Relaxed structures: K(110) on Ta2C(0001) (anti-CdI2 structure)

The metal film is strained to fit the substrate, and the learned potential PET-MAD placed it. DFT then relaxed the substrate's upper half and the film's two nearest planes, with the rest of the film rigid.

The strained film alone (28 K atoms), relaxed in r2SCAN+rVV10:
28
Lattice="-4.6542 2.6871 0 -10.8599 -24.1841 0 0 0 33.1083" pbc="T T F"
K -11.09 -23.147 16.243
K -11.518 -18.537 16.235
K -11.964 -13.87 16.237
K -7.772 -11.892 16.205
K -8.242 -7.293 16.224
K -4.043 -5.42 16.239
K -4.482 -0.873 16.216
K -9.206 -19.874 20.034
K -10.145 -10.629 20.026
K -5.938 -8.694 20.031
K -6.373 -4.091 20.034
K -2.152 -2.188 20.032
K -13.42 -21.775 20.058
K -9.674 -15.258 20.059
K -11.113 -23.081 23.881
K -11.556 -18.474 23.881
K -11.999 -13.868 23.881
K -7.788 -11.948 23.881
K -8.231 -7.342 23.881
K -4.02 -5.422 23.881
K -4.464 -0.816 23.881
K -13.44 -21.737 27.63
K -9.229 -19.818 27.63
K -9.672 -15.211 27.63
K -10.115 -10.605 27.63
K -5.904 -8.685 27.63
K -6.348 -4.079 27.63
K -2.137 -2.16 27.63

The substrate's slab alone (34 C and 68 Ta atoms), relaxed in r2SCAN+rVV10:
102
Lattice="-4.6542 2.6871 0 -10.8599 -24.1841 0 0 0 33.1083" pbc="T T F"
Ta -13.961 -20.602 5.5
Ta -10.858 -20.602 5.5
Ta -12.41 -17.915 5.5
Ta -9.307 -17.915 5.5
Ta -10.858 -15.228 5.5
Ta -7.756 -15.228 5.5
Ta -9.307 -12.541 5.5
Ta -6.204 -12.541 5.5
Ta -7.756 -9.854 5.5
Ta -4.653 -9.854 5.5
Ta -6.204 -7.166 5.5
Ta -7.756 -4.479 5.5
Ta -4.653 -4.479 5.5
Ta -6.204 -1.792 5.5
Ta -3.101 -1.792 5.5
Ta -4.653 0.895 5.5
Ta -1.55 0.895 5.5
C -12.411 -21.497 6.71
C -13.962 -18.81 6.71
C -10.859 -18.81 6.71
C -12.411 -16.123 6.71
C -9.308 -16.123 6.71
C -10.859 -13.436 6.71
C -7.756 -13.436 6.71
C -9.308 -10.749 6.71
C -6.205 -10.749 6.71
C -7.756 -8.062 6.71
C -4.653 -8.062 6.71
C -6.205 -5.375 6.71
C -3.102 -5.375 6.71
C -4.653 -2.687 6.71
C -1.551 -2.688 6.71
C -3.102 0 6.71
C -4.654 2.687 6.71
Ta -10.86 -22.393 7.956
Ta -12.411 -19.706 7.956
Ta -9.308 -19.706 7.956
Ta -10.86 -17.018 7.956
Ta -7.757 -17.018 7.956
Ta -9.308 -14.331 7.956
Ta -10.86 -11.644 7.956
Ta -7.757 -11.644 7.956
Ta -9.308 -8.957 7.956
Ta -6.206 -8.957 7.956
Ta -7.757 -6.27 7.956
Ta -4.654 -6.27 7.956
Ta -6.206 -3.583 7.956
Ta -3.103 -3.583 7.956
Ta -4.654 -0.896 7.956
Ta -1.551 -0.896 7.956
Ta -3.103 1.791 7.956
Ta -13.961 -20.599 10.43
Ta -10.858 -20.599 10.43
Ta -12.41 -17.912 10.43
Ta -9.307 -17.912 10.43
Ta -10.858 -15.225 10.43
Ta -7.755 -15.225 10.43
Ta -9.307 -12.538 10.43
Ta -6.204 -12.538 10.43
Ta -7.755 -9.851 10.43
Ta -4.653 -9.851 10.43
Ta -6.204 -7.163 10.43
Ta -7.755 -4.476 10.43
Ta -4.653 -4.476 10.43
Ta -6.204 -1.789 10.43
Ta -3.101 -1.789 10.43
Ta -4.653 0.898 10.43
Ta -1.55 0.898 10.43
C -15.512 -21.494 11.673
C -12.409 -21.494 11.673
C -13.96 -18.807 11.673
C -10.858 -18.807 11.673
C -12.409 -16.12 11.673
C -9.306 -16.12 11.673
C -10.857 -13.433 11.673
C -7.755 -13.433 11.673
C -9.306 -10.746 11.673
C -6.203 -10.746 11.673
C -7.755 -8.059 11.673
C -4.652 -8.059 11.673
C -6.203 -5.372 11.673
C -3.1 -5.372 11.673
C -4.652 -2.685 11.673
C -1.549 -2.685 11.673
C -3.1 0.003 11.673
Ta -13.96 -22.389 12.884
Ta -10.858 -22.39 12.884
Ta -12.409 -19.702 12.884
Ta -9.306 -19.702 12.884
Ta -10.858 -17.015 12.884
Ta -7.755 -17.015 12.884
Ta -9.306 -14.328 12.884
Ta -10.858 -11.641 12.884
Ta -7.755 -11.641 12.884
Ta -9.306 -8.954 12.884
Ta -6.203 -8.954 12.884
Ta -7.755 -6.267 12.884
Ta -4.652 -6.267 12.884
Ta -6.203 -3.58 12.884
Ta -3.101 -3.58 12.884
Ta -4.652 -0.893 12.884
Ta -1.549 -0.893 12.884

The strained film alone (28 K atoms), relaxed in r2SCAN+rVV10:
28
Lattice="-4.6542 2.6871 0 -10.8599 -24.1841 0 0 0 33.1083" pbc="T T F"
K -10.895 -23.251 15.098
K -11.338 -18.645 15.098
K -11.781 -14.038 15.098
K -7.57 -12.119 15.098
K -8.014 -7.512 15.098
K -3.803 -5.593 15.098
K -4.246 -0.986 15.098
K -13.222 -21.908 18.847
K -9.011 -19.988 18.847
K -9.454 -15.382 18.847
K -9.898 -10.775 18.847
K -5.687 -8.856 18.847
K -6.13 -4.249 18.847
K -1.919 -2.33 18.847
K -10.895 -23.251 22.596
K -11.338 -18.645 22.596
K -11.781 -14.038 22.596
K -7.57 -12.119 22.596
K -8.014 -7.512 22.596
K -3.803 -5.593 22.596
K -4.246 -0.986 22.596
K -13.222 -21.908 26.345
K -9.011 -19.988 26.345
K -9.454 -15.382 26.345
K -9.898 -10.775 26.345
K -5.687 -8.856 26.345
K -6.13 -4.249 26.345
K -1.919 -2.33 26.345
